Relaxed crystal structures

KBa3Ta4O12 (Im-3m), relaxed in r2SCAN:
{"group": "Im-3m", "cell": {"a": 8.137}, "sites": [["K", "2a", 0, 0, 0], ["Ba", "6b", 0, 0.5, 0.5], ["Ta", "8c", 0.25, 0.25, 0.25], ["O", "24h", 0, 0.2515, 0.2515]]}

Ba2TaNbO6 (Fm-3m), relaxed in r2SCAN:
{"group": "Fm-3m", "cell": {"a": 8.211}, "sites": [["Ba", "8c", 0.25, 0.25, 0.25], ["Nb", "4a", 0, 0, 0], ["Ta", "4b", 0.5, 0.5, 0.5], ["O", "24e", 0.2539, 0, 0]]}

Ba3InTa4O12 (Im-3m), relaxed in r2SCAN:
{"group": "Im-3m", "cell": {"a": 8.159}, "sites": [["In", "2a", 0, 0, 0], ["Ba", "6b", 0, 0.5, 0.5], ["Ta", "8c", 0.25, 0.25, 0.25], ["O", "24h", 0, 0.2532, 0.2532]]}

CsBa7Ta4Nb4O24 (P4mm), relaxed in r2SCAN:
{"group": "P4mm", "cell": {"a": 8.187, "c": 8.224}, "sites": [["Cs", "1a", 0, 0, 0.2477], ["Ba", "1b", 0.5, 0.5, 0.2468], ["Ba", "2c", 0.5, 0, 0.246], ["Ba", "1a", 0, 0, 0.7548], ["Ba", "1b", 0.5, 0.5, 0.7536], ["Ba", "2c", 0.5, 0, 0.7533], ["Nb", "4d", 0.2501, 0.2501, -0.0002], ["Ta", "4d", 0.25, 0.25, 0.5], ["O", "4d", 0.2558, 0.2558, 0.2561], ["O", "4d", 0.251, 0.251, 0.745], ["O", "4e", 0.2557, 0, 0.9945], ["O", "4f", 0.2511, 0.5, -0.0004], ["O", "4e", 0.2553, 0, 0.5054], ["O", "4f", 0.2509, 0.5, 0.5018]]}

CsBa5Ta3Nb3O18 (Pmm2), relaxed in r2SCAN:
{"group": "Pmm2", "cell": {"a": 4.094, "b": 12.277, "c": 8.23}, "sites": [["Cs", "1a", 0, 0, 0.2472], ["Ba", "2g", 0, 0.3308, 0.2466], ["Ba", "1a", 0, 0, 0.7533], ["Ba", "2g", 0, 0.3329, 0.7531], ["Nb", "2h", 0.5, 0.1666, -0.0012], ["Nb", "1d", 0.5, 0.5, 0.0004], ["Ta", "2h", 0.5, 0.1664, 0.4995], ["Ta", "1d", 0.5, 0.5, 0.5], ["O", "2h", 0.5, 0.1748, 0.2564], ["O", "1d", 0.5, 0.5, 0.2559], ["O", "2h", 0.5, 0.1693, 0.7447], ["O", "1d", 0.5, 0.5, 0.7448], ["O", "2g", 0, 0.1716, 0.9936], ["O", "1b", 0, 0.5, 0.0005], ["O", "1c", 0.5, 0, 0.9873], ["O", "2h", 0.5, 0.3341, -0.0003], ["O", "2g", 0, 0.1712, 0.5064], ["O", "1b", 0, 0.5, 0.5], ["O", "1c", 0.5, 0, 0.5112], ["O", "2h", 0.5, 0.3345, 0.5015]]}

CsBa4SrTa3Nb3O18 (Pmm2), relaxed in r2SCAN:
{"group": "Pmm2", "cell": {"a": 4.081, "b": 12.258, "c": 8.204}, "sites": [["Cs", "1a", 0, 0, 0.2465], ["Ba", "2g", 0, 0.33, 0.2466], ["Sr", "1a", 0, 0, 0.7545], ["Ba", "2g", 0, 0.3326, 0.7528], ["Nb", "2h", 0.5, 0.1656, -0.0036], ["Nb", "1d", 0.5, 0.5, 0.0005], ["Ta", "2h", 0.5, 0.1653, 0.5011], ["Ta", "1d", 0.5, 0.5, 0.4999], ["O", "2h", 0.5, 0.1735, 0.2564], ["O", "1d", 0.5, 0.5, 0.2556], ["O", "2h", 0.5, 0.1675, 0.7451], ["O", "1d", 0.5, 0.5, 0.745], ["O", "2g", 0, 0.1689, 0.9899], ["O", "1b", 0, 0.5, 0.0007], ["O", "1c", 0.5, 0, 0.9791], ["O", "2h", 0.5, 0.3333, -0.0004], ["O", "2g", 0, 0.1685, 0.5095], ["O", "1b", 0, 0.5, 0.4997], ["O", "1c", 0.5, 0, 0.5177], ["O", "2h", 0.5, 0.3337, 0.5017]]}

CsBa5Ta4Nb2O18 (Pmmm), relaxed in r2SCAN:
{"group": "Pmmm", "cell": {"a": 4.096, "b": 12.297, "c": 8.196}, "sites": [["Cs", "1a", 0, 0, 0], ["Ba", "1c", 0, 0, 0.5], ["Ba", "2m", 0, 0.3344, 0], ["Ba", "2n", 0, 0.3359, 0.5], ["Ta", "4v", 0.5, 0.1674, 0.2499], ["Nb", "2t", 0.5, 0.5, 0.2499], ["O", "2o", 0.5, 0.1735, 0], ["O", "2p", 0.5, 0.1682, 0.5], ["O", "1f", 0.5, 0.5, 0], ["O", "1h", 0.5, 0.5, 0.5], ["O", "4u", 0, 0.1704, 0.2561], ["O", "2r", 0, 0.5, 0.2498], ["O", "2s", 0.5, 0, 0.2627], ["O", "4v", 0.5, 0.33, 0.2509]]}

CsBa5Ta4Nb2O18 (Pmmm), relaxed in PBEsol:
{"group": "Pmmm", "cell": {"a": 4.074, "b": 12.223, "c": 8.15}, "sites": [["Cs", "1a", 0, 0, 0], ["Ba", "1c", 0, 0, 0.5], ["Ba", "2m", 0, 0.3343, 0], ["Ba", "2n", 0, 0.3358, 0.5], ["Ta", "4v", 0.5, 0.1674, 0.25], ["Nb", "2t", 0.5, 0.5, 0.2499], ["O", "2o", 0.5, 0.1737, 0], ["O", "2p", 0.5, 0.1685, 0.5], ["O", "1f", 0.5, 0.5, 0], ["O", "1h", 0.5, 0.5, 0.5], ["O", "4u", 0, 0.1706, 0.2562], ["O", "2r", 0, 0.5, 0.2498], ["O", "2s", 0.5, 0, 0.2626], ["O", "4v", 0.5, 0.3312, 0.2509]]}

CsBa5Ta4Nb2O18 (P4/mmm), relaxed in r2SCAN:
{"group": "P4/mmm", "cell": {"a": 5.797, "c": 12.286}, "sites": [["Cs", "1a", 0, 0, 0], ["Ba", "1c", 0.5, 0.5, 0], ["Ba", "2g", 0, 0, 0.3342], ["Ba", "2h", 0.5, 0.5, 0.3357], ["Ta", "4i", 0, 0.5, 0.1672], ["Nb", "2e", 0, 0.5, 0.5], ["O", "4k", 0.2496, 0.2496, 0.5], ["O", "2f", 0, 0.5, 0], ["O", "4i", 0, 0.5, 0.3299], ["O", "8r", 0.2547, 0.2547, 0.1703]]}

CsBa5Ta4Nb2O18 (P-6m2), relaxed in r2SCAN:
{"group": "P-6m2", "cell": {"a": 5.928, "c": 14.047}, "sites": [["Ba", "1a", 0, 0, 0], ["Cs", "1b", 0, 0, 0.5], ["Ba", "2h", "1/3", "2/3", 0.1523], ["Ba", "2i", "2/3", "1/3", 0.352], ["Ta", "2g", 0, 0, 0.2496], ["Ta", "2h", "1/3", "2/3", 0.408], ["Nb", "2i", "2/3", "1/3", 0.0894], ["O", "3j", 0.5054, 0.4946, 0], ["O", "3k", 0.4895, 0.5105, 0.5], ["O", "6n", 0.8381, 0.1619, 0.168], ["O", "6n", 0.1678, 0.8322, 0.3259]]}
